Relaxed structures: amorphous SiO2/HfO2 with an oxide layer of 75% C and 25% Sc

Each slab has the added oxide between SiO2 below and HfO2 above. Learned potentials melted, quenched and relaxed it. DFT then relaxed only its middle, for up to 12 steps.

A slab (C6Hf24O111Sc2Si24), relaxed in r2SCAN:
167
Lattice="10.5 0 0 0 10.5 0 0 0 30" pbc="T T F"
O 1.528 5.65 5.307
O 10.086 7.745 5.406
O 4.692 8.739 5.448
O 2.357 2.89 5.508
O 7.409 8.107 5.495
O 2.846 0.21 5.556
O 0.362 1.265 5.582
O 3.949 4.829 5.932
O 2.122 8.178 5.926
Si 0.961 7.053 5.988
O 8.904 10.155 5.976
Si 1.901 1.433 6.07
Si 2.369 4.428 6.062
Si 8.849 8.543 6.127
O 8.444 2.309 6.207
O 6.804 4.389 6.22
Si 3.306 9.261 6.154
Si 5.981 8.136 6.258
Si 9.491 1.085 6.427
Si 5.364 5.053 6.701
O 5.612 6.641 6.741
Si 8.04 3.655 7.031
O 9.398 4.539 7.283
O 1.598 4.3 7.517
O 0.579 6.617 7.505
O 6.166 9.104 7.566
O 1.927 1.31 7.703
O 8.875 8.168 7.701
O 3.611 9.394 7.754
O 9.86 1.13 8.015
Si 0.256 5.11 8.021
O 5.057 4.369 8.132
O 7.438 3.297 8.508
Si 4.966 9.235 8.645
Si 0.757 1.27 8.819
Si 6.096 3.814 9.231
Si 8.848 8.211 9.31
O 4.874 7.876 9.541
O 0.069 5.149 9.607
O 5.12 10.461 9.693
O 0.845 2.585 9.75
O 0.854 0.07 9.897
O 7.914 7.024 9.923
O 10.352 8.038 9.862
O 8.201 9.564 9.902
O 5.352 2.722 10.124
O 6.51 4.974 10.245
O 2.448 7.919 10.439
Si 3.986 7.827 10.902
Si 7.532 5.91 11.009
Si 0.955 7.936 11.033
O 2.965 3.258 11.176
Si 10.441 5.236 11.219
Si 1.437 2.782 11.252
Si 5.195 10.484 11.336
Si 0.462 0.154 11.493
Si 4.482 2.823 11.484
Si 8.162 9.902 11.506
O 8.873 5.258 11.603
O 4.211 6.422 11.659
O 6.734 0.088 11.813
O 9.388 0.457 11.751
O 0.701 6.532 11.778
O 4.436 9.115 11.801
O 0.563 3.941 11.936
O 4.484 1.289 12.003
O 1.298 1.404 12.094
O 0.856 9.195 12.061
O 6.694 6.168 12.445
O 8.398 8.597 12.402
O 5.072 3.993 12.455
Si 5.11 5.609 12.726
Sc 7.875 7.43 13.872
O 4.617 5.87 14.228
O 6.124 8.123 14.274
O 9.843 6.635 14.352
O 5.712 2.083 14.764
O 1.319 5.688 14.791
O 0.137 0.632 14.982
C 0.128 5.999 15.129
C 9.711 1.187 15.397
Sc 3.164 5.485 15.643
O 8.773 1.743 15.812
C 5.873 2.344 15.866
Hf 5.616 7.305 15.927
O 7.659 7.046 16.008
O 10.214 5.691 16.335
O 3.377 7.333 16.453
O 3.373 1.164 16.646
O 5.368 5.305 16.625
O 0.462 8.328 16.804
O 6.069 2.597 16.999
O 2.723 4.159 17.021
Hf 9.283 7.355 17.145
O 5.633 8.816 17.238
O 8.371 9.316 17.261
C 3.211 0.614 17.695
Hf 2.143 8.238 17.754
C 8.618 10.196 18.115
O 2.161 10.415 18.08
O 9.76 0.165 18.348
Hf 5.732 4.458 18.354
O 1.506 6.521 18.581
O 4.223 0.638 18.652
O 7.326 5.453 18.674
O 7.554 0.169 18.805
Hf 2.293 4.585 18.805
O 4.172 5.571 18.954
Hf 5.546 9.475 18.996
O 9.204 7.393 19.148
O 0.193 4.384 19.228
O 0.632 2.251 19.315
O 3.788 8.429 19.325
C 10.271 3.191 19.437
O 9.039 2.971 19.732
O 6.085 2.751 19.751
O 3.283 3.237 19.846
O 0.951 8.757 19.883
Hf 0.667 0.24 19.998
O 6.234 8.001 20.129
Hf 7.668 6.532 20.303
Hf 0.505 6.881 20.344
Hf 7.635 1.588 20.413
Hf 4.192 1.706 20.472
Hf 4.301 6.846 20.461
O 5.912 0.398 20.845
O 9.384 0.438 20.926
O 2.49 0.576 20.883
O 5.897 5.607 20.949
O 2.384 5.955 20.881
O 9.408 5.792 21.023
O 0.664 1.7 22.556
O 4.165 1.698 22.558
O 7.667 1.701 22.557
O 0.667 6.948 22.556
O 4.166 6.949 22.553
O 7.665 6.951 22.555
O 0.67 4.422 22.752
O 4.168 4.422 22.753
O 7.668 4.423 22.751
O 0.672 9.673 22.754
O 4.168 9.672 22.753
O 7.668 9.674 22.752
Hf 2.421 0.287 23.043
Hf 5.918 0.287 23.042
Hf 9.42 0.287 23.04
Hf 2.419 5.537 23.04
Hf 5.918 5.537 23.039
Hf 9.419 5.537 23.038
Hf 0.668 2.95 24.141
Hf 4.168 2.952 24.142
Hf 7.669 2.952 24.141
Hf 0.669 8.2 24.14
Hf 4.168 8.199 24.14
Hf 7.667 8.201 24.14
O 2.416 1.659 24.512
O 5.918 1.659 24.512
O 9.418 1.655 24.513
O 2.42 6.908 24.51
O 5.916 6.907 24.51
O 9.417 6.905 24.51
O 2.419 4.1 24.57
O 5.919 4.099 24.567
O 9.418 4.096 24.563
O 2.419 9.349 24.572
O 5.918 9.348 24.568
O 9.419 9.345 24.563

A slab (C6Hf24O111Sc2Si24), relaxed in r2SCAN:
167
Lattice="10.5 0 0 0 10.5 0 0 0 30" pbc="T T F"
O 2.8 1.732 5.2
O 3.78 4.45 5.294
O 2.109 9.531 5.433
O 5.702 6.305 5.549
O 2.849 6.98 5.625
Si 4.111 5.93 5.944
Si 3.501 2.99 5.983
O 8.087 7.658 6.019
Si 2.239 0.499 6.131
O 0.204 7.961 6.331
Si 1.842 8.138 6.274
O 8.111 5.045 6.421
Si 7.133 6.383 6.421
O 4.866 2.257 6.473
O 9.102 10.183 6.536
O 0.777 1.049 6.558
O 8.94 2.442 6.846
Si 9.228 8.556 6.788
Si 9.775 1.052 7.145
O 2.535 3.349 7.247
O 3.264 0.193 7.412
Si 8.142 3.76 7.446
O 4.159 5.885 7.568
O 6.579 3.515 7.724
O 2.259 8.384 7.843
Si 5.511 2.351 7.947
O 6.653 6.576 7.963
O 4.837 8.443 7.977
Si 3.508 9.333 8.306
Si 5.133 6.892 8.411
O 8.918 8.432 8.379
O 6.283 1.079 8.593
O 9.939 0.973 8.765
Si 2.794 3.078 8.816
O 4.367 2.756 9.016
O 8.663 4.085 8.957
O 1.947 1.774 9.27
O 2.442 4.357 9.722
O 4.057 10.058 9.658
Si 5.568 0.205 9.834
Si 9.278 7.75 9.788
Si 0.457 1.582 9.851
O 4.994 6.58 9.992
O 8.211 6.594 10.081
O 0.216 6.987 10.05
Si 8.241 4.979 10.295
O 6.707 9.629 10.341
O 0.004 3.001 10.36
O 6.705 4.68 10.78
O 9.385 9.025 10.788
O 0.464 0.665 11.178
Si 5.462 5.623 11.239
O 5.535 0.943 11.311
Si 2.636 4.829 11.257
O 2.42 6.425 11.38
Si 1.071 7.251 11.417
O 1.451 8.827 11.418
O 9.266 4.748 11.54
Si 0.101 9.695 11.602
O 4.202 4.665 11.677
Si 10.408 3.615 11.85
Si 6.649 10.339 11.861
O 1.446 4.174 12.158
O 7.92 0.551 12.477
O 5.856 6.539 12.538
O 0.237 7.044 12.834
O 8.213 7.666 12.901
O 6.037 9.196 12.855
O 9.951 2.601 12.963
O 10.119 9.552 13.185
Si 6.633 7.752 13.285
Si 9.639 7.983 13.59
Sc 9.185 1.01 13.863
O 3.8 5.088 14.751
O 0.684 0.878 14.894
O 6.602 7.714 14.915
O 9.482 7.867 15.199
O 9.212 2.999 15.334
O 8.243 10.415 15.341
O 6.975 3.182 15.43
C 8.146 3.608 15.689
C 4.345 4.755 15.701
O 3.644 7.993 15.803
C 1.046 0.806 16.044
C 4.488 8.715 16.122
Hf 7.878 8.712 16.103
O 0.833 5 16.517
O 5.317 9.453 16.486
O 8.324 4.535 16.604
O 4.861 4.434 16.706
O 1.516 10.314 16.702
O 0.951 1.904 16.897
C 0.884 6.096 16.946
Hf 6.402 2.731 17.443
Hf 9.941 3.238 17.371
O 0.969 7.148 17.393
O 4.885 1.597 17.459
O 8.347 2.073 17.644
O 7.511 7.317 17.821
O 7.785 9.872 18.097
Hf 1.385 0.595 18.675
O 9.738 4.627 18.846
O 6.622 4.106 18.906
Sc 7.993 5.73 18.967
O 2.926 9.865 18.97
O 2.803 1.934 19.209
O 10.359 2.128 19.181
O 10.263 9.982 19.154
Hf 4.648 0.753 19.29
Hf 8.601 0.824 19.318
O 6.567 1.52 19.383
Hf 7.129 8.565 19.412
O 5.288 9.223 19.392
O 6.239 6.614 19.986
O 8.852 7.339 20.054
C 5.166 6.196 20.507
O 4.117 6.909 20.544
Hf 9.863 3.611 20.638
Hf 3.341 8.793 20.593
Hf 6.546 3.209 20.729
O 1.448 8.117 20.706
Hf 10.091 8.675 20.678
O 4.672 2.427 20.82
O 8.251 9.89 20.834
O 8.394 2.217 20.89
O 1.311 3.866 21.021
O 1.423 0.633 21.122
Hf 2.628 2.32 21.147
O 8.202 4.79 21.075
O 5.108 5.03 21.055
O 4.327 10.437 21.247
O 2.999 3.741 22.791
O 6.499 3.74 22.793
O 9.999 3.742 22.794
O 3 8.989 22.792
O 6.499 8.99 22.792
O 9.998 8.992 22.791
O 2.999 1.017 22.987
O 6.5 1.018 22.989
O 9.999 1.018 22.988
O 2.999 6.268 22.989
O 6.501 6.267 22.989
O 10 6.269 22.985
Hf 1.249 5.155 23.276
Hf 4.749 5.155 23.276
Hf 8.25 5.155 23.276
Hf 1.248 10.405 23.273
Hf 4.749 10.405 23.276
Hf 8.248 10.406 23.276
Hf 2.999 2.491 24.375
Hf 6.499 2.492 24.377
Hf 10 2.491 24.377
Hf 3 7.741 24.376
Hf 6.501 7.74 24.376
Hf 10 7.74 24.374
O 1.252 3.785 24.749
O 4.745 3.786 24.749
O 1.248 9.036 24.747
O 4.749 9.035 24.749
O 8.248 9.035 24.749
O 1.248 1.344 24.799
O 4.749 1.345 24.8
O 8.25 1.346 24.801
O 8.246 3.787 24.751
O 1.248 6.595 24.801
O 4.75 6.595 24.801
O 8.252 6.594 24.801

A slab (C6Hf24O111Sc2Si24), relaxed in r2SCAN:
167
Lattice="10.5 0 0 0 10.5 0 0 0 30" pbc="T T F"
O 2.996 5.014 5.06
O 5.246 6.572 5.401
O 5.366 3.873 5.461
Si 4.455 5.193 5.763
O 0.257 4.085 6.024
O 7.318 8.254 5.995
Si 1.819 4.564 6.127
O 7.016 1.911 6.2
O 10.146 8.079 6.349
Si 5.887 7.631 6.485
O 3.101 0.407 6.581
O 2.465 3.141 6.649
Si 5.922 2.995 6.721
O 4.772 8.794 6.738
O 1.563 6.036 6.791
Si 8.675 8.676 6.833
O 8.685 10.321 6.882
Si 8.118 1.306 7.234
Si 0.922 7.451 7.23
O 2.119 8.527 7.167
Si 3.167 1.871 7.329
O 9.255 2.443 7.345
Si 3.418 9.474 7.314
O 4.248 5.209 7.421
O 4.739 2.2 7.477
Si 10.026 3.853 7.478
O 6.521 4.073 7.812
O 9.201 5.213 7.878
O 6.17 6.789 7.859
Si 5.619 5.339 8.331
O 8.483 7.932 8.259
O 7.323 1.287 8.648
O 0.644 3.569 8.632
O 0.328 7.123 8.723
O 2.486 1.594 8.784
Si 9.276 6.598 8.777
O 3.622 9.763 8.917
Si 1.463 2.556 9.619
O 5.223 5.397 9.851
O 8.544 6.27 10.175
Si 7.443 1.309 10.262
O 0.588 1.43 10.419
Si 3.422 9.327 10.458
O 2.259 3.609 10.556
O 4.011 7.795 10.718
O 7.911 10.307 10.716
O 5.987 1.601 10.851
O 8.337 2.547 10.928
O 1.862 9.526 10.854
Si 4.783 6.387 11.065
O 4.162 10.402 11.404
Si 0.956 0.234 11.512
Si 7.844 6.475 11.619
O 6.234 6.698 11.733
Si 4.836 1.261 11.923
Si 3.073 3.934 11.926
O 3.836 5.389 11.907
O 0.694 6.514 11.872
Si 8.569 9.582 12.022
O 10.132 9.909 11.973
O 4.067 2.654 12.105
O 8.386 7.949 12.169
O 8.153 4.983 12.312
Si 8.429 3.348 12.356
O 1.602 0.98 12.763
C 1.022 7.118 12.806
O 2.097 4.013 13.176
O 9.714 3.003 13.263
O 7.918 10.385 13.3
O 5.441 0.851 13.388
O 7.338 2.622 13.41
O 1.34 7.723 13.746
Si 6.95 1.06 13.861
Sc 1.145 2.535 13.885
O 5.779 8.604 14.72
O 0.06 0.706 15.19
O 7.242 1.19 15.449
O 2.642 1.964 15.388
Sc 8.739 2.922 15.362
C 5.011 8.107 15.434
O 0.129 3.627 15.547
C 0.64 0.13 16.028
O 4.245 7.595 16.143
O 7.258 4.141 16.19
O 8.11 7.303 16.177
C 3.074 2.68 16.31
O 2.631 3.944 16.429
C 8.362 8.389 16.451
O 8.642 9.498 16.703
Si 1.013 3.942 16.858
O 1.179 10.035 16.854
O 8.92 2.118 17.16
O 3.924 2.281 17.167
C 6.497 4.005 17.173
Hf 7.276 0.923 17.49
O 0.59 5.314 17.578
O 6 9.828 17.579
O 6.302 2.817 17.731
O 5.859 4.995 17.68
O 0.931 2.678 17.86
O 8.611 0.592 19.036
Hf 9.927 2.324 19.096
O 3.456 4.215 19.143
O 8.727 4.166 19.102
O 9.117 7.304 19.103
O 3.541 0.498 19.174
Hf 4.504 2.382 19.18
Hf 5.013 9.543 19.225
Hf 10.217 5.662 19.315
O 4.183 7.578 19.262
Hf 4.959 5.627 19.458
O 6.052 1.012 19.617
O 0.625 1.237 20.244
O 5.779 3.743 20.188
O 0.467 3.851 20.223
O 1.423 6.159 20.338
O 6.635 6.134 20.392
O 1.455 9.079 20.365
O 6.622 9.085 20.35
Hf 2.233 0.366 20.739
Hf 8.044 7.634 20.683
Hf 7.706 0.388 20.762
Hf 2.291 4.229 20.784
Hf 7.635 4.221 20.759
Hf 2.695 7.679 20.76
O 8.537 2.334 21.114
O 3.392 2.372 21.05
O 3.803 5.768 21.248
O 9.031 5.791 21.268
O 3.879 9.372 21.277
O 8.964 9.375 21.307
O 2.513 0.6 22.895
O 7.764 0.6 22.884
O 2.514 4.078 22.893
O 7.765 4.077 22.885
O 2.526 7.588 22.89
O 7.777 7.588 22.88
O 5.042 0.59 23.09
O 10.294 0.591 23.09
O 5.043 4.084 23.089
O 10.294 4.084 23.091
O 5.053 7.588 23.078
O 10.305 7.587 23.081
Hf 3.926 2.337 23.381
Hf 9.177 2.336 23.374
Hf 3.938 5.836 23.372
Hf 9.19 5.835 23.367
Hf 3.937 9.338 23.373
Hf 9.19 9.337 23.366
Hf 1.268 0.588 24.481
Hf 6.521 0.589 24.473
Hf 1.269 4.083 24.48
Hf 6.521 4.083 24.473
Hf 1.275 7.586 24.474
Hf 6.527 7.586 24.465
O 2.572 5.836 24.844
O 7.822 5.835 24.836
O 2.571 9.339 24.846
O 7.822 9.34 24.834
O 0.12 2.336 24.904
O 2.564 2.339 24.862
O 5.372 2.338 24.902
O 7.814 2.338 24.853
O 0.131 5.84 24.898
O 5.382 5.841 24.894
O 0.13 9.334 24.897
O 5.383 9.335 24.895

A slab (C6Hf24O111Sc2Si24), relaxed in r2SCAN:
167
Lattice="10.5 0 0 0 10.5 0 0 0 30" pbc="T T F"
O 10.183 8.895 5.193
O 0.717 1.18 5.417
O 10.373 3.712 5.542
O 9.416 6.224 5.465
O 7.665 4.291 5.814
O 4.187 0.811 5.911
Si 0.645 10.102 5.888
O 5.076 3.48 5.956
Si 9.2 7.764 5.959
O 7.568 8.087 6.013
O 2.205 9.547 6.044
O 2.51 2.918 6.093
Si 9.216 4.729 6.118
Si 0.905 2.618 6.219
O 4.89 8.663 6.366
Si 3.995 2.358 6.485
O 5.842 6.102 6.524
Si 6.223 4.49 6.562
Si 3.746 9.859 6.585
Si 6.169 7.696 6.822
O 10.27 10.38 7.222
O 9.73 7.758 7.494
O 9.373 4.705 7.748
O 0.59 2.769 7.839
O 4.166 2.169 8.105
O 6.368 3.982 8.09
Si 9.988 9.17 8.236
O 3.679 10.112 8.205
O 6.127 0.39 8.387
O 6.428 7.874 8.445
Si 10.389 3.931 8.761
Si 4.596 0.791 8.868
O 0.977 9.071 8.856
O 8.571 9.499 8.913
O 8.247 1.658 9.143
Si 7.515 0.218 9.197
O 1.255 4.705 9.187
O 4.127 4.553 9.307
O 2.654 6.814 9.382
Si 5.768 4.481 9.506
Si 2.688 5.208 9.741
Si 1.643 7.992 9.93
O 9.488 3.626 10.077
O 6.101 5.94 10.092
Si 6.259 7.544 10.052
O 4.396 1.135 10.42
Si 8.154 2.74 10.365
O 6.676 3.47 10.459
O 5.001 8.368 10.678
O 6.947 10.499 10.68
O 0.486 7.188 10.755
O 7.507 7.877 11.05
O 2.467 8.87 10.991
O 2.67 4.846 11.314
O 8.335 1.911 11.767
Si 3.87 8.746 11.787
Si 4.444 1.204 12.048
Si 7.318 0.677 12.094
O 10.319 5.186 12.333
Si 0.186 6.8 12.303
O 3.563 2.525 12.519
O 3.995 10.207 12.498
Si 2.762 3.949 12.643
Si 7.961 8.268 12.573
O 5.947 1.342 12.654
O 9.497 7.766 12.756
O 3.882 7.567 12.895
O 7.948 9.906 12.875
O 1.207 3.53 13.046
C 0.051 4.195 13.206
O 1.423 6.924 13.311
O 3.298 5.034 13.727
O 7.109 7.574 13.732
Si 2.937 6.645 13.844
O 9.751 3.844 14.027
O 1.477 0.52 14.617
O 7.154 2.651 15.146
C 1.843 1.447 15.216
O 3.032 7.052 15.381
C 8.771 9.68 15.441
O 4.439 0.031 15.484
O 9.167 0.214 15.643
Sc 7.437 7.449 15.684
O 2.201 2.379 15.821
O 9.165 6.525 15.807
O 6.013 9.048 15.856
C 7.622 3.228 16.022
C 4.889 9.561 16.097
O 5.911 6.087 16.212
O 8.124 3.805 16.912
C 5.128 5.423 16.938
O 5.11 4.158 16.998
O 4.2 9.04 17.103
O 0.952 8.438 17.151
Hf 2.636 7.3 17.304
Hf 9.996 7.038 17.452
O 8.228 8.158 17.626
O 1.345 5.837 17.829
O 4.292 6.016 17.771
O 9.749 0.154 18.945
O 6.421 2.726 18.948
O 9.479 5.557 18.856
O 2.799 0.442 18.966
O 9.901 2.996 18.961
O 6.537 5.287 18.998
O 6.397 10.354 19.019
O 2.832 3.457 19.087
O 2.75 8.304 19.104
Sc 1.135 9.599 19.054
Hf 4.793 4.007 19.237
Hf 4.391 9.536 19.232
Hf 8.079 3.931 19.293
Hf 0.989 4.25 19.252
Hf 8.219 9.323 19.282
O 10.24 8.121 19.491
O 5.28 7.936 19.854
Hf 6.387 1.337 20.5
Hf 9.895 1.465 20.515
Hf 2.792 1.645 20.554
Hf 6.301 6.492 20.564
Hf 9.672 6.598 20.625
O 7.947 7.774 20.565
O 4.648 2.511 20.659
O 8.113 2.526 20.765
O 1.067 2.66 20.754
O 4.74 5.181 20.919
O 0.829 5.366 20.877
O 4.553 0.031 20.989
O 8.111 0.033 21.021
O 1.062 0.071 20.959
O 8.123 5.199 21.024
O 2.823 1.208 22.656
O 6.323 1.206 22.657
O 9.829 1.21 22.658
O 2.822 6.458 22.655
O 6.326 6.454 22.652
O 9.834 6.46 22.656
O 6.322 3.928 22.849
O 9.823 3.931 22.849
O 2.82 3.93 22.853
O 2.824 9.181 22.856
O 6.323 9.178 22.85
O 9.825 9.181 22.855
Hf 1.072 5.047 23.139
Hf 4.571 5.043 23.135
Hf 8.072 5.043 23.137
Hf 1.074 10.296 23.142
Hf 4.573 10.294 23.141
Hf 8.073 10.293 23.142
Hf 2.819 2.458 24.242
Hf 6.32 2.456 24.241
Hf 9.823 2.46 24.242
Hf 2.824 7.706 24.241
Hf 6.323 7.704 24.239
Hf 9.826 7.709 24.244
O 1.073 1.166 24.615
O 4.571 1.161 24.614
O 8.069 1.161 24.613
O 1.073 6.414 24.615
O 4.574 6.409 24.608
O 8.074 6.411 24.608
O 1.069 3.608 24.668
O 4.571 3.602 24.663
O 8.071 3.604 24.664
O 1.075 8.856 24.672
O 4.575 8.851 24.666
O 8.072 8.853 24.667

A slab (C6Hf24O111Sc2Si24), relaxed in r2SCAN:
167
Lattice="10.5 0 0 0 10.5 0 0 0 30" pbc="T T F"
O 1.71 0.561 5.228
O 2.025 3.406 5.356
O 2.77 6.049 5.618
O 9.518 6.581 5.608
O 8.828 3.955 5.667
O 4.935 7.755 5.731
O 2.35 8.626 5.736
O 10.242 9.147 5.702
Si 1.447 2 5.949
O 10.325 1.927 6.072
Si 1.227 9.735 6.071
O 7.623 1.511 6.177
Si 3.375 7.465 6.186
Si 2.111 4.739 6.332
O 7.717 8.217 6.282
Si 8.882 2.516 6.444
Si 9.323 7.994 6.39
Si 9.522 5.212 6.45
Si 6.15 8.318 6.702
O 0.576 4.932 6.83
O 5.924 9.937 6.795
Si 6.875 0.625 7.343
O 2.175 1.933 7.406
O 3.033 4.495 7.627
O 1.116 10.161 7.661
O 8.635 5.38 7.818
O 3.365 7.484 7.812
O 9.944 7.774 7.896
O 8.842 2.826 8.041
O 5.944 7.46 8.082
O 8.086 10.448 8.188
O 5.98 1.523 8.335
Si 1.67 0.915 8.559
Si 8.258 4.146 8.793
Si 4.543 7.228 8.901
O 6.67 3.954 9.017
Si 3.393 4.422 9.191
Si 10.279 8.032 9.449
Si 5.808 2.653 9.474
O 4.279 3.115 9.505
O 2.792 0.322 9.554
O 0.763 1.874 9.552
O 4.245 5.765 9.551
Si 8.488 10.288 9.734
O 9.923 9.576 9.795
O 1.3 7.836 10.03
O 2.065 4.176 10.103
O 4.572 8.322 10.07
O 8.927 4.303 10.225
O 9.351 7.091 10.403
O 8.58 1.19 10.524
O 7.386 9.357 10.487
Si 1.327 2.869 10.741
O 6.2 2.092 10.947
Si 2.674 0.394 11.181
O 2.336 1.916 11.619
Si 1.583 8.247 11.607
Si 4.4 8.718 11.62
Si 7.556 1.621 11.724
O 1.517 9.875 11.715
O 0.23 3.42 11.793
Si 9.229 4.048 11.781
O 4.067 10.31 11.752
Si 9.417 7.051 12.033
O 3.09 7.859 12.117
Si 7.23 9.203 12.107
O 8.223 2.935 12.418
O 5.786 8.519 12.424
O 9.158 5.51 12.509
O 0.421 7.529 12.481
O 7.345 0.266 12.634
O 8.35 8.135 12.627
O 0.017 1.238 13.927
C 0.832 1.963 14.28
O 5.215 4.732 14.304
O 1.671 2.719 14.596
C 4.57 4.225 15.115
O 6.002 2.129 15.302
O 5.313 9.893 15.341
O 7.852 3.391 15.505
O 2.46 8.441 15.616
O 8.081 8.5 15.614
C 7.09 2.372 15.827
C 4.68 0.159 15.924
O 3.831 3.82 15.934
C 3.113 7.583 16.04
C 7.708 7.506 16.075
O 3.801 6.705 16.421
O 3.9 0.807 16.517
O 7.32 6.498 16.54
O 7.62 1.625 16.794
Sc 1.788 3.466 16.94
O 0.314 4.795 16.91
O 0.355 2.067 16.956
Sc 9.235 3.327 17.017
O 2.336 4.839 18.445
O 2.348 2.298 18.543
O 8.791 4.781 18.456
O 5.603 10.194 18.516
O 9.154 10.245 18.511
O 5.589 4.946 18.586
O 2.06 7.343 18.565
O 9.147 7.311 18.572
O 5.592 7.427 18.647
O 2.103 10.259 18.569
O 5.571 2.166 18.677
Hf 0.361 6.057 18.666
Hf 0.35 0.904 18.82
Hf 7.328 0.901 18.846
O 9.081 2.243 18.773
Hf 3.9 0.844 18.965
Hf 3.905 6.131 18.995
Hf 7.282 6.126 18.971
Hf 9.156 8.774 20.047
Hf 5.599 3.535 20.13
O 0.35 4.66 20.103
Hf 2.051 8.768 20.08
Hf 5.633 8.821 20.103
Hf 2.169 3.539 20.154
Hf 9.03 3.605 20.203
O 0.352 9.905 20.332
O 7.387 9.91 20.282
O 3.866 4.701 20.449
O 3.861 9.893 20.364
O 0.473 2.134 20.511
O 7.311 4.726 20.473
O 0.368 7.365 20.524
O 3.84 2.132 20.598
O 7.335 2.153 20.561
O 3.831 7.386 20.567
O 7.377 7.4 20.556
O 2.111 3.282 22.243
O 5.612 3.289 22.248
O 9.105 3.286 22.237
O 2.12 8.53 22.238
O 5.627 8.537 22.242
O 9.11 8.532 22.233
O 2.118 0.755 22.43
O 5.616 0.759 22.438
O 9.113 0.758 22.427
O 2.116 6.003 22.439
O 5.615 6.01 22.445
O 9.115 6.003 22.435
Hf 0.364 1.87 22.716
Hf 3.867 1.873 22.729
Hf 7.364 1.877 22.722
Hf 0.365 7.116 22.72
Hf 3.867 7.121 22.727
Hf 7.369 7.125 22.724
Hf 2.112 4.532 23.831
Hf 5.613 4.539 23.835
Hf 9.112 4.533 23.826
Hf 2.118 9.784 23.821
Hf 5.622 9.787 23.827
Hf 9.116 9.786 23.817
O 0.367 0.43 24.241
O 7.369 0.437 24.249
O 0.357 3.236 24.192
O 3.859 3.239 24.204
O 7.365 3.244 24.2
O 0.366 8.489 24.186
O 3.872 8.49 24.197
O 7.376 8.493 24.199
O 3.866 0.43 24.251
O 0.363 5.68 24.254
O 3.86 5.682 24.259
O 7.366 5.687 24.256
